Relaxed point defects in KSbP2Se6 (P21)

Each is one defect in a periodic cell, named by the atoms that it adds and removes. Nearby atoms may have rearranged, and its site needn't be the most stable one. Unless it was free, the lattice is the bulk crystal's, which may come from another functional.

K in place of one P atom (K7P11Sb6Se36, charge +5, atomic moments summing to 0.6 μB), loosely relaxed in r2SCAN+rVV10:
60
Lattice="6.8861 7.9629 0.0232 6.655 0 10.0353 7.1172 -7.9629 -9.9889" pbc="T T T"
P 9.161 -3.646 -8.316
Se 10.745 -3.774 -6.836
K 8.079 -6.471 -5.816
Se 12.563 -0.648 -5.325
Sb 9.607 -1.988 -5.163
Sb 11.226 1.981 -4.669
Sb 12.448 -5.819 -4.509
Se 7.832 -3.758 -4.243
Se 11.104 -3.178 -3.287
P 5.503 -1.616 -3.281
P 12.63 -1.532 -3.278
Se 3.926 -3.128 -3.211
Se 9.815 0.583 -2.984
Se 16.855 1.04 -2.828
Se 13.092 1.758 -2.463
Se 14.441 -2.238 -2.389
Se 6.482 1.578 -2.379
Se 7.34 -2.536 -2.307
Se 13.389 -6.356 -2.024
P 11.769 0.071 -1.975
P 4.967 0.081 -1.929
P 18.584 0.191 -1.919
Se 9.098 -4.555 -0.153
K 12.349 -3.819 -0.107
K 14.999 0.154 -0.062
K 5.663 3.776 -0.07
Se 15.993 -4.835 0.017
Se 11.557 -0.572 0.022
K 1.633 -0.396 0.027
Se 9.075 3.323 0.037
Se 4.856 -0.68 0.052
K 8.284 0.002 0.136
K 12.285 3.864 0.061
Se 18.556 -0.71 0.227
Se 19.223 1.055 1.542
P 8.863 -3.862 1.832
P 8.88 3.907 2.06
Se 14.272 -2.338 2.249
Se 7.346 -2.347 2.312
Se 13.13 1.613 2.429
Se 6.226 1.553 2.512
Se 7.431 5.533 2.465
Se 10.695 -3.198 2.942
Se 16.634 0.873 2.999
P 15.012 2.392 3.121
Se 9.749 0.676 3.235
P 8.141 2.181 3.282
Se 10.688 4.32 3.292
Se 3.624 -0.192 3.57
Sb 8.92 -2.16 4.663
Se 12.646 -0.747 4.777
Se 5.617 -0.597 4.801
Sb 8.983 5.76 4.81
Sb 11.567 1.695 5.21
Se 14.964 3.232 5.197
Se 7.923 2.997 5.37
P 12.155 6.337 6.926
Se 10.626 4.816 7
Se 9.79 0.781 7.061
Se 14.114 5.744 7.517

K in place of one P atom (K7P11Sb6Se36, charge +3, atomic moments summing to 0.6 μB), loosely relaxed in r2SCAN+rVV10:
60
Lattice="6.8861 7.9629 0.0232 6.655 0 10.0353 7.1172 -7.9629 -9.9889" pbc="T T T"
Se 8.675 -5.437 -9.439
P 9.412 -3.55 -8.538
Se 10.729 -3.761 -6.685
K 8.247 -6.167 -6.141
Sb 9.25 -2.014 -5.406
Se 12.757 -0.572 -5.312
Sb 11.548 1.85 -4.751
Sb 12.175 -5.659 -4.315
Se 7.823 -3.843 -4.077
Se 11.096 -3.117 -3.278
P 5.45 -1.627 -3.282
P 12.65 -1.527 -3.259
Se 3.882 -3.141 -3.226
Se 9.929 0.737 -3.034
Se 16.871 1.038 -2.816
Se 14.476 -2.225 -2.378
Se 6.517 1.57 -2.427
Se 13.23 1.718 -2.359
Se 7.276 -2.491 -2.241
Se 13.369 -6.299 -2.033
P 4.972 0.116 -1.988
P 11.802 0.116 -1.96
P 18.616 0.18 -1.832
Se 9.072 -4.629 -0.115
K 12.292 -3.781 -0.077
K 5.551 3.793 -0.076
K 1.775 -0.741 -0.046
Se 4.943 -0.704 -0.015
Se 11.548 -0.576 0.024
Se 9.06 3.38 0.019
K 15.065 0.048 0.087
K 8.312 0.06 0.056
K 12.294 3.817 0.099
Se 18.556 -0.613 0.251
Se 13.089 -6.71 1.234
P 8.822 -3.888 1.86
P 8.844 3.886 2.07
Se 7.352 -2.309 2.238
Se 14.374 -2.397 2.376
Se 6.256 1.464 2.368
Se 13.149 1.566 2.442
Se 7.42 5.522 2.452
Se 10.657 -3.221 2.96
Se 9.708 0.675 3.214
Se 16.64 0.915 3.158
P 15 2.394 3.213
P 8.06 2.166 3.272
Se 10.673 4.294 3.282
Se 3.577 -0.213 3.586
Sb 8.873 -2.179 4.671
Se 12.597 -0.824 4.751
Se 5.589 -0.495 4.804
Sb 8.962 5.733 4.829
Sb 11.531 1.688 5.065
Se 14.71 3.354 5.206
Se 7.83 3.009 5.332
P 12.136 6.397 6.881
Se 10.641 4.832 6.967
Se 9.784 0.839 7.053
Se 14.089 5.757 7.459

K in place of one P atom (K7P11Sb6Se36, charge -1, atomic moments summing to 0.6 μB), loosely relaxed in r2SCAN+rVV10:
60
Lattice="6.8861 7.9629 0.0232 6.655 0 10.0353 7.1172 -7.9629 -9.9889" pbc="T T T"
Se 9.413 -5.364 -8.832
Se 6.449 -6.604 -7.564
Se 11.22 -3.617 -7.177
P 8.465 -6.076 -7.006
Sb 9.243 -2.308 -6.046
Se 12.651 -0.798 -5.215
Se 8.456 -4.798 -5.109
Sb 11.196 -5.909 -4.761
Sb 11.744 1.696 -4.829
Se 4.02 -3.175 -3.218
P 5.627 -1.651 -3.209
P 12.338 -1.737 -3.178
Se 10.83 -3.24 -2.962
Se 9.95 0.768 -3.012
Se 16.832 0.808 -2.691
Se 7.439 -2.458 -2.429
Se 14.302 -2.336 -2.446
Se 13.259 1.597 -2.314
Se 6.381 1.571 -2.249
Se 13.334 -6.244 -2.03
P 4.885 0.024 -1.904
P 11.755 0.053 -1.92
P 18.75 0.184 -1.751
K 16.294 -2.779 -0.203
K 1.342 -0.268 -0.023
K 8.266 -0.145 -0.035
Se 9.282 3.282 0.037
K 5.888 3.854 -0.028
K 12.499 4.016 -0.016
Se 9.129 -4.466 0.054
Se 4.615 -0.705 0.081
Se 11.553 -0.615 0.092
K 12.398 -4.008 0.193
Se 18.49 -0.659 0.213
K 14.976 0.357 0.193
P 8.837 -3.765 2.043
P 8.971 3.973 2.031
Se 14.225 -2.131 2.148
Se 6.392 1.473 2.283
Se 7.469 5.537 2.341
Se 7.34 -2.232 2.392
Se 13.115 1.786 2.512
Se 10.657 -3.133 3.143
Se 16.553 0.934 3.247
P 8.143 2.258 3.233
Se 10.729 4.618 3.223
Se 9.754 0.736 3.255
P 14.984 2.49 3.333
Se 2.849 0.311 3.564
Se 12.589 -0.682 4.823
Se 5.692 -0.481 4.904
Sb 8.873 -2.142 4.978
Sb 8.826 5.605 4.955
Sb 11.455 1.706 5.188
Se 7.775 3.129 5.259
Se 14.68 3.385 5.354
Se 10.765 4.853 6.891
P 12.29 6.488 6.854
Se 9.717 0.731 7.052
Se 14.131 5.641 7.661

K in place of one P atom (K7P11Sb6Se36, charge -3, atomic moments summing to 0.6 μB), loosely relaxed in r2SCAN+rVV10:
60
Lattice="6.8861 7.9629 0.0232 6.655 0 10.0353 7.1172 -7.9629 -9.9889" pbc="T T T"
Se 8.882 -5.664 -9.6
Se 6.288 -6.437 -7.511
P 8.436 -5.816 -7.446
Se 11.151 -3.635 -6.918
Sb 9.15 -2.388 -5.806
Se 12.74 -0.725 -5.162
Sb 10.953 -5.667 -5.044
Sb 11.918 1.784 -4.922
Se 8.473 -4.782 -4.795
Se 4.029 -3.064 -3.228
P 5.639 -1.561 -3.186
P 12.43 -1.638 -3.105
Se 10.929 -3.151 -2.927
Se 9.995 0.83 -2.933
Se 16.802 0.628 -2.752
Se 7.437 -2.345 -2.359
Se 14.402 -2.262 -2.361
Se 13.334 1.663 -2.257
Se 13.394 -6.495 -2.223
Se 6.395 1.684 -2.196
P 18.733 0.034 -1.889
P 4.924 0.109 -1.875
P 11.792 0.152 -1.884
K 1.418 -0.693 -0.099
K 12.481 4.03 -0.053
Se 9.215 -4.538 0.014
K 12.496 -4.1 0.008
K 8.351 -0.015 -0.035
K 16.348 -2.804 0.138
Se 4.696 -0.623 0.114
Se 11.613 -0.598 0.12
Se 9.241 3.344 0.103
Se 18.579 -0.716 0.151
K 15.05 0.277 0.186
K 5.729 3.785 0.166
P 8.93 -3.807 1.99
P 8.947 4.011 2.117
Se 7.433 -2.245 2.269
Se 14.184 -2.24 2.287
Se 6.404 1.452 2.396
Se 13.171 1.771 2.439
Se 7.43 5.537 2.443
Se 10.681 -3.12 3.158
Se 10.741 4.693 3.233
Se 2.725 0.495 3.266
Se 9.752 0.789 3.347
Se 16.586 0.918 3.292
P 8.13 2.307 3.335
P 15.028 2.477 3.282
Se 5.641 -0.906 4.831
Se 12.632 -0.585 4.848
Sb 8.738 -2.112 4.887
Sb 8.91 5.718 5.048
Sb 11.472 1.783 5.26
Se 7.757 3.256 5.323
Se 14.677 3.395 5.296
P 12.247 6.252 6.825
Se 10.623 4.714 7.003
Se 9.739 0.817 7.105
Se 14.061 5.366 7.661

K in place of one Se atom (K7P12Sb6Se35, charge +1), loosely relaxed in r2SCAN+rVV10:
60
Lattice="6.8861 7.9629 0.0232 6.655 0 10.0353 7.1172 -7.9629 -9.9889" pbc="T T T"
P 9.323 -4.045 -8.12
Se 6.623 -6.364 -7.712
P 8.435 -5.612 -6.81
Se 11.031 -3.397 -6.804
Sb 9.189 -2.262 -5.196
Se 12.784 -0.649 -5.201
Sb 11.65 -6.214 -4.792
Se 8.082 -4.66 -4.796
Sb 11.708 1.789 -4.779
Se 4.079 -3.244 -3.206
Se 10.968 -3.159 -3.17
P 5.663 -1.698 -3.215
P 12.494 -1.58 -3.182
Se 9.949 0.782 -3.014
Se 16.843 0.665 -2.926
Se 7.49 -2.408 -2.331
Se 14.38 -2.237 -2.311
Se 6.292 1.612 -2.257
Se 13.238 1.68 -2.254
Se 13.162 -6.32 -2.02
P 4.867 -0.003 -1.965
P 11.759 0.12 -1.892
P 18.624 0.012 -1.763
Se 9.05 -4.606 0.012
Se 4.54 -0.636 0.044
K 12.414 4.002 0.04
K 12.221 -3.865 0.111
Se 11.482 -0.589 0.093
K 1.241 -0.322 0.099
K 8.175 -0.05 0.063
K 15.061 0.084 0.126
Se 9.147 3.304 0.07
K 5.764 3.928 0.09
Se 18.285 -0.855 0.159
P 8.825 -3.892 2.001
P 8.903 4.015 2.06
Se 14.494 -2.433 2.223
Se 7.361 -2.327 2.382
Se 7.404 5.558 2.448
Se 6.286 1.597 2.517
Se 13.139 1.632 2.475
Se 10.67 -3.26 3.094
Se 9.681 0.738 3.244
Se 10.719 4.666 3.16
Se 2.848 0.727 3.289
Se 16.579 0.833 3.281
P 8.148 2.325 3.344
P 15.005 2.367 3.319
Se 12.632 -0.775 4.787
Sb 8.938 -2.261 4.914
Se 5.762 -0.629 4.878
Sb 8.954 5.731 4.936
Sb 11.544 1.645 5.068
Se 14.695 3.297 5.331
Se 7.841 3.303 5.351
Se 10.827 4.751 6.765
Se 9.732 0.526 6.855
P 12.34 6.365 6.887
Se 14.169 5.559 7.709
K 8.908 3.065 8.72

K in place of one Se atom (K7P12Sb6Se35, charge +3), loosely relaxed in r2SCAN+rVV10:
60
Lattice="6.8861 7.9629 0.0232 6.655 0 10.0353 7.1172 -7.9629 -9.9889" pbc="T T T"
P 9.191 -3.732 -7.911
Se 6.569 -6.267 -7.85
P 8.649 -5.841 -7.846
Se 11.131 -3.238 -7.024
Sb 10.038 -1.415 -5.296
Se 12.63 -0.681 -5.142
K 7.891 -4.973 -4.785
Sb 11.944 -6.17 -4.656
Sb 11.064 2.486 -4.396
P 5.622 -1.733 -3.196
Se 10.938 -3.108 -3.148
P 12.568 -1.64 -3.12
Se 16.816 0.704 -3.074
Se 3.809 -3.083 -2.993
Se 9.854 0.639 -2.902
Se 7.418 -2.622 -2.44
Se 14.458 -2.277 -2.33
Se 6.372 1.509 -2.296
Se 13.178 -6.414 -2.172
Se 13.078 1.8 -2.228
P 4.895 -0.036 -1.876
P 18.54 -0.029 -1.859
P 11.795 0.061 -1.868
K 1.296 -0.417 -0.052
Se 9.155 -4.528 0
K 12.446 -3.852 -0.002
Se 9.117 3.155 0.036
K 5.657 3.81 -0.042
Se 16.069 -4.816 0.138
Se 18.271 -0.842 0.076
Se 4.618 -0.714 0.114
Se 11.548 -0.586 0.133
K 8.165 -0.189 0.115
K 15.058 0.076 0.096
K 12.349 3.974 0.115
P 8.897 -3.917 2.004
P 8.876 3.906 2.006
Se 7.391 5.466 2.377
Se 7.314 -2.444 2.465
Se 14.313 -2.32 2.533
Se 6.241 1.529 2.505
Se 13.199 1.559 2.492
Se 16.867 0.961 3.039
Se 2.858 0.773 3.148
Se 10.68 4.55 3.138
Se 10.657 -3.129 3.153
P 15.08 2.27 3.212
Se 9.678 0.656 3.302
P 8.113 2.234 3.308
Sb 8.743 -2.056 4.807
Se 12.551 -0.77 4.845
Se 5.559 -0.719 4.773
Sb 8.903 5.632 4.849
Sb 11.449 1.646 5.274
Se 7.887 3.182 5.339
Se 14.974 3.166 5.294
P 12.163 6.261 6.803
Se 10.625 4.691 6.853
Se 9.719 0.636 7.063
Se 14.037 5.518 7.577

K in place of one Se atom (K7P12Sb6Se35, charge -1), loosely relaxed in r2SCAN+rVV10:
60
Lattice="6.8861 7.9629 0.0232 6.655 0 10.0353 7.1172 -7.9629 -9.9889" pbc="T T T"
P 9.133 -4.315 -8.026
Se 6.564 -6.547 -7.604
Se 11.036 -3.7 -6.954
P 8.408 -5.86 -6.591
Se 9.56 -0.248 -6.371
Sb 9.42 -2.585 -5.167
Sb 11.687 -6.381 -5.047
Se 13.118 -0.572 -5.036
Sb 11.146 1.205 -5.02
K 6.422 -4.235 -4.856
Se 11.203 -3.128 -3.169
Se 3.986 -2.977 -3.178
P 5.615 -1.475 -3.18
P 12.741 -1.551 -3.068
Se 16.805 0.669 -3.108
Se 9.984 0.493 -2.769
Se 13.234 -6.394 -2.268
Se 7.383 -2.358 -2.308
Se 6.481 1.739 -2.329
Se 14.55 -2.357 -2.203
P 4.921 0.265 -1.961
Se 13.295 1.731 -1.99
P 18.599 0.065 -1.928
P 11.928 0.086 -1.743
Se 9.144 -4.484 -0.061
Se 16.104 -4.855 -0.026
K 12.49 -4.155 0.025
Se 18.257 -0.691 0.038
Se 4.633 -0.465 0.019
K 1.31 -0.075 -0.042
K 8.287 0.039 0.035
Se 9.145 3.352 0.018
K 5.551 3.962 -0.018
K 12.362 4.139 0.068
Se 11.599 -0.784 0.18
K 15.044 0.023 0.309
P 8.837 -3.743 1.915
P 8.854 4.084 1.993
Se 7.398 -2.134 2.256
Se 7.378 5.639 2.319
Se 14.339 -2.687 2.367
Se 6.35 1.552 2.396
Se 13.191 1.828 2.458
Se 10.674 -3.011 2.999
Se 2.886 0.527 3.105
P 15.212 2.444 3.146
Se 10.682 4.703 3.115
Se 9.768 0.883 3.213
P 8.152 2.385 3.285
Sb 8.904 -2.103 4.829
Se 5.726 -0.829 4.778
Se 12.629 -0.63 4.805
Sb 11.637 1.86 5.036
Sb 8.977 5.722 4.966
Se 14.84 3.398 5.193
Se 7.801 3.316 5.286
Se 10.749 4.703 6.82
P 12.274 6.303 6.842
Se 9.793 0.914 6.951
Se 14.118 5.593 7.697

K in place of one Se atom (K7P12Sb6Se35, charge -3), loosely relaxed in r2SCAN+rVV10:
60
Lattice="6.8861 7.9629 0.0232 6.655 0 10.0353 7.1172 -7.9629 -9.9889" pbc="T T T"
P 9.023 -4.399 -8.165
Se 6.425 -6.584 -7.787
Se 10.943 -3.871 -7.072
P 8.22 -5.869 -6.695
Se 9.634 -0.433 -6.389
Sb 9.365 -2.836 -5.21
Sb 11.237 1.119 -5.242
K 6.292 -4.173 -4.951
Sb 11.528 -6.206 -4.854
Se 13.184 -0.593 -4.914
Se 10.774 -4.014 -3.4
Se 3.984 -2.856 -3.178
P 5.653 -1.42 -3.184
Se 16.79 0.425 -3.098
P 12.565 -1.485 -2.914
Se 10.164 0.735 -2.801
Se 7.448 -2.312 -2.368
Se 6.541 1.79 -2.29
Se 13.141 -6.511 -2.194
Se 14.553 -2.258 -2.203
P 4.982 0.32 -1.961
Se 13.478 2.047 -2.001
P 18.573 -0.135 -1.884
P 12.147 0.365 -1.792
K 12.454 -3.985 -0.214
Se 16.087 -5.019 -0.129
K 8.438 0.052 -0.066
Se 9.206 -4.376 -0.001
Se 4.67 -0.415 0.023
K 1.326 -0.197 0.033
K 5.556 3.868 0.047
Se 18.205 -0.874 0.085
Se 9.203 3.42 0.067
K 12.388 4.237 0.12
Se 11.746 -0.46 0.174
K 15.106 0.134 0.292
P 8.911 -3.674 1.99
Se 14.297 -2.712 2.11
P 8.863 4.112 2.064
Se 7.46 -2.048 2.248
Se 6.454 1.451 2.316
Se 7.306 5.576 2.384
Se 13.309 1.893 2.479
Se 10.692 -2.816 3.048
Se 9.84 0.913 3.201
Se 10.667 4.738 3.181
Se 2.704 0.517 3.25
P 8.152 2.363 3.271
P 15.292 2.546 3.274
Sb 8.806 -1.91 4.808
Se 5.702 -0.966 4.833
Se 12.732 -0.557 4.821
Sb 11.674 1.921 4.978
Se 14.803 3.585 5.24
Sb 8.889 5.68 5.24
Se 7.741 3.199 5.302
P 12.297 6.179 6.846
Se 10.74 4.586 6.921
Se 9.851 0.98 6.955
Se 14.107 5.501 7.8

K in place of one Se atom (K7P12Sb6Se35, charge +2, atomic moments summing to 0.6 μB), loosely relaxed in r2SCAN+rVV10:
60
Lattice="6.8861 7.9629 0.0232 6.655 0 10.0353 7.1172 -7.9629 -9.9889" pbc="T T T"
P 9.197 -3.891 -8.02
P 8.575 -5.993 -7.7
Se 6.446 -6.094 -7.462
Se 11.123 -3.362 -7.005
Se 9.907 -7.227 -6.526
Sb 9.892 -1.585 -5.444
Se 12.577 -0.587 -5.197
Sb 11.946 -6.159 -4.657
K 8.009 -4.943 -4.563
Sb 11.192 2.124 -4.547
Se 10.921 -3.166 -3.202
P 5.619 -1.708 -3.191
P 12.501 -1.638 -3.218
Se 3.917 -3.159 -3.12
Se 16.9 0.71 -2.992
Se 9.799 0.586 -2.909
Se 7.425 -2.551 -2.392
Se 14.392 -2.246 -2.419
Se 6.345 1.548 -2.298
Se 13.264 -6.365 -2.167
Se 13.05 1.706 -2.218
P 4.874 -0.007 -1.896
P 11.723 -0.007 -1.882
P 18.663 0.009 -1.816
Se 15.96 -4.052 -0.115
K 1.318 -0.28 -0.056
K 5.567 3.843 -0.059
Se 9.14 -4.622 -0.025
K 12.441 -3.91 -0.006
Se 9.106 3.203 0.01
Se 18.423 -0.765 0.136
Se 4.601 -0.666 0.107
Se 11.496 -0.696 0.11
K 8.138 -0.143 0.105
K 12.342 3.99 0.095
K 15.066 -0.136 0.151
P 8.868 -3.911 1.956
P 8.873 3.953 1.982
Se 7.323 -2.425 2.41
Se 13.157 1.563 2.429
Se 7.392 5.519 2.355
Se 6.253 1.558 2.482
Se 14.375 -2.507 2.89
Se 10.662 -3.202 3.089
Se 16.77 0.924 3.051
Se 10.688 4.596 3.101
P 15.016 2.303 3.183
Se 9.678 0.689 3.259
P 8.129 2.27 3.282
Se 5.672 -0.671 4.805
Se 12.564 -0.748 4.839
Sb 8.913 5.658 4.844
Sb 8.827 -2.187 4.867
Sb 11.44 1.661 5.227
Se 14.935 3.141 5.278
Se 7.905 3.203 5.316
Se 10.709 4.735 6.801
P 12.255 6.296 6.819
Se 9.713 0.636 7.007
Se 14.115 5.516 7.605

K in place of one Se atom (K7P12Sb6Se35, charge -2, atomic moments summing to 0.5 μB), relaxed in r2SCAN+rVV10:
60
Lattice="6.8861 7.9629 0.0232 6.655 0 10.0353 7.1172 -7.9629 -9.9889" pbc="T T T"
P 9.019 -4.398 -7.928
Se 6.526 -6.711 -7.756
Se 9.904 -0.459 -7.053
Se 10.92 -3.854 -6.797
P 8.278 -5.994 -6.571
Sb 11.177 1.158 -5.643
Se 13.064 -0.816 -5.159
Sb 11.698 -6.406 -5.086
Sb 9.644 -2.31 -5.029
K 6.455 -4.213 -4.75
Se 3.975 -2.827 -3.173
P 12.685 -1.689 -3.173
Se 9.9 0.401 -3.216
Se 16.792 0.738 -3.176
Se 11.245 -3.384 -3.099
P 5.668 -1.413 -3.077
Se 13.259 -6.448 -2.288
Se 7.389 -2.362 -2.181
Se 14.543 -2.323 -2.249
Se 6.433 1.879 -2.174
Se 13.137 1.686 -2.138
P 11.77 0.02 -2.03
P 18.553 0.09 -1.952
P 4.948 0.322 -1.861
Se 11.426 -0.774 -0.054
K 1.39 -0.102 -0.062
K 8.316 0.112 -0.092
K 12.508 -4.16 -0.037
Se 18.074 -0.54 0.03
Se 9.254 3.38 -0.013
Se 16.065 -4.907 0.061
Se 9.185 -4.605 0.142
Se 4.67 -0.454 0.105
K 5.394 4.08 0.151
K 12.462 4.051 0.153
K 14.776 -0.005 0.259
P 8.947 4.07 1.975
P 8.916 -3.751 2.075
Se 7.51 -2.082 2.246
Se 7.446 5.602 2.3
Se 14.213 -2.809 2.393
Se 6.463 1.5 2.35
Se 13.356 1.85 2.675
Se 10.741 -2.913 3.107
Se 2.841 0.456 3.125
Se 10.733 4.726 3.137
Se 9.922 0.924 3.197
P 8.234 2.368 3.257
P 15.271 2.601 3.538
Sb 8.93 -1.85 4.808
Se 5.711 -0.936 4.815
Sb 8.92 5.76 4.948
Se 12.829 -0.509 4.957
Sb 11.676 1.92 5.142
Se 7.816 3.287 5.243
Se 14.668 3.777 5.374
Se 10.66 4.712 6.888
P 12.207 6.278 6.903
Se 9.818 0.956 7.018
Se 13.988 5.589 7.889

Sb in place of one K atom (K5P12Sb7Se36, charge +2), loosely relaxed in r2SCAN+rVV10:
60
Lattice="6.8861 7.9629 0.0232 6.655 0 10.0353 7.1172 -7.9629 -9.9889" pbc="T T T"
P 9.182 -3.973 -8.105
Se 6.665 -6.503 -7.817
Se 10.968 -3.384 -6.892
P 8.453 -5.673 -6.843
Sb 11.801 -6.096 -5.306
Se 12.764 -0.672 -5.195
Sb 9.142 -2.369 -5.046
Se 8.03 -4.83 -4.822
Sb 11.577 1.72 -4.683
Se 4.072 -3.268 -3.218
Se 11.024 -3.282 -3.188
P 5.612 -1.69 -3.246
P 12.511 -1.643 -3.199
Se 9.901 0.593 -2.987
Se 16.928 0.918 -2.898
Se 7.495 -2.442 -2.441
Se 14.389 -2.345 -2.353
Se 6.324 1.535 -2.265
Se 13.158 1.605 -2.215
Se 13.555 -6.39 -1.86
P 4.817 -0.016 -1.933
P 11.737 -0.008 -1.85
P 18.721 0.222 -1.946
K 5.562 3.891 -0.072
Se 16.125 -4.766 -0.019
Se 9.133 -4.72 -0.015
K 12.382 -3.934 0.013
Se 4.43 -0.756 0.02
K 8.187 -0.115 0.047
Se 9.112 3.327 0.006
K 12.422 3.954 0.039
Se 11.481 -0.733 0.126
Se 18.579 -0.689 0.093
Sb 0.587 -0.193 0.095
K 15.069 -0.013 0.092
P 8.882 -3.996 1.963
P 8.878 4.127 1.952
Se 7.444 -2.398 2.343
Se 14.357 -2.43 2.301
Se 7.322 5.671 2.278
Se 6.29 1.668 2.405
Se 13.131 1.613 2.475
Se 10.736 -3.384 3.062
Se 2.893 0.696 3.118
Se 10.663 4.776 3.104
Se 9.676 0.864 3.213
Se 16.514 0.714 3.343
P 14.998 2.31 3.309
P 8.174 2.447 3.289
Sb 9.042 -2.303 4.813
Se 12.541 -0.739 4.768
Se 5.909 -0.577 4.813
Sb 8.961 5.783 5.007
Sb 11.514 1.686 5.212
Se 14.788 3.271 5.336
Se 7.796 3.379 5.3
Se 10.825 4.895 6.831
P 12.368 6.48 6.823
Se 9.705 0.651 6.933
Se 14.158 5.764 7.871

Sb in place of one K atom (K5P12Sb7Se36, charge +1, atomic moments summing to 0.6 μB), relaxed in r2SCAN+rVV10:
60
Lattice="6.8861 7.9629 0.0232 6.655 0 10.0353 7.1172 -7.9629 -9.9889" pbc="T T T"
P 9.129 -3.97 -8.102
Se 6.55 -6.433 -7.695
Se 10.936 -3.343 -6.948
P 8.379 -5.661 -6.824
Sb 11.725 -6.171 -5.282
Se 12.776 -0.69 -5.197
Sb 9.157 -2.334 -5.093
Se 8.085 -4.787 -4.784
Sb 11.664 1.726 -4.726
P 5.627 -1.641 -3.256
Se 10.985 -3.253 -3.191
Se 4.115 -3.241 -3.242
P 12.489 -1.637 -3.191
Se 9.933 0.683 -2.987
Se 16.995 0.782 -2.969
Se 7.512 -2.362 -2.444
Se 14.349 -2.364 -2.327
Se 6.356 1.566 -2.267
Se 13.215 1.606 -2.216
P 18.794 0.013 -2.038
Se 13.548 -6.498 -1.938
P 4.837 0.023 -1.936
P 11.753 0.026 -1.862
K 5.53 3.85 -0.056
Se 9.129 -4.676 0.001
Se 16.054 -4.743 -0.024
K 12.405 -4.009 -0.015
Se 18.596 -0.769 0.049
Se 4.461 -0.718 0.018
Sb 0.635 -0.353 0.026
Se 9.21 3.292 0.038
K 12.466 4.005 0.021
Se 11.492 -0.72 0.11
K 8.216 -0.068 0.06
K 15.096 -0.008 0.118
P 8.884 -3.943 1.975
P 8.883 4.102 1.97
Se 7.31 5.629 2.23
Se 14.302 -2.421 2.312
Se 6.28 1.664 2.35
Se 7.447 -2.347 2.363
Se 13.134 1.672 2.47
Se 10.74 -3.322 3.063
Se 2.808 0.697 3.107
Se 10.662 4.745 3.134
Se 16.519 0.782 3.347
Se 9.657 0.872 3.256
P 8.116 2.44 3.276
P 14.99 2.367 3.321
Sb 9.065 -2.229 4.813
Se 12.533 -0.675 4.767
Se 5.835 -0.584 4.766
Sb 8.996 5.712 5.114
Sb 11.48 1.763 5.229
Se 14.789 3.344 5.343
Se 7.669 3.359 5.269
P 12.479 6.249 6.734
Se 10.682 4.772 6.922
Se 9.711 0.713 6.962
Se 14.29 5.745 8.058

Sb in place of one K atom (K5P12Sb7Se36, charge -1, atomic moments summing to 0.5 μB), loosely relaxed in r2SCAN+rVV10:
60
Lattice="6.8861 7.9629 0.0232 6.655 0 10.0353 7.1172 -7.9629 -9.9889" pbc="T T T"
P 9.418 -3.743 -8.121
Se 6.536 -6.219 -7.54
P 8.458 -5.426 -6.881
Se 9.896 -7.163 -6.813
Se 11.112 -3.382 -6.499
Se 12.834 -0.634 -5.159
Sb 11.636 -6.233 -5.051
Sb 9.244 -2.261 -5.023
Sb 11.798 1.812 -4.869
Se 8.131 -4.659 -4.768
Se 4.044 -3.219 -3.242
P 5.605 -1.652 -3.198
P 12.54 -1.56 -3.125
Se 11.012 -3.133 -2.986
Se 10 0.792 -2.99
Se 16.845 0.764 -2.984
Se 14.434 -2.284 -2.356
Se 7.402 -2.399 -2.264
Se 6.214 1.608 -2.23
Se 13.285 1.712 -2.198
Se 13.256 -6.557 -1.979
P 4.755 0.016 -1.953
P 18.535 -0.115 -1.864
P 11.803 0.154 -1.869
Sb 1.451 0.2 -0.579
Se 9.29 -4.614 -0.01
Se 4.407 -0.735 0.027
K 8.245 -0.034 0.021
Se 9.087 3.261 -0.027
K 12.623 -3.922 0.074
Se 18.186 -0.905 0.08
Se 11.54 -0.606 0.113
K 15.083 0.049 0.061
K 5.307 3.862 0.053
K 12.365 3.942 0.051
P 8.826 4.044 1.934
P 8.929 -3.885 1.95
Se 7.43 5.676 2.219
Se 7.404 -2.361 2.265
Se 6.227 1.584 2.432
Se 13.271 1.589 2.355
Se 14.492 -2.24 2.453
Se 10.705 -3.19 3.109
Se 10.656 4.63 3.07
Se 9.644 0.808 3.228
P 15.075 2.368 3.244
Se 16.668 0.836 3.268
P 8.089 2.367 3.266
Se 5.639 -0.771 4.787
Se 12.64 -0.705 4.828
Sb 8.879 5.71 4.828
Sb 8.906 -2.246 4.911
Sb 11.524 1.702 5.171
Se 7.723 3.325 5.26
Se 14.691 3.29 5.261
Se 10.607 4.666 6.77
P 12.178 6.212 6.785
Se 9.564 0.557 6.934
Se 14.001 5.431 7.658
Se 8.785 2.607 9.824
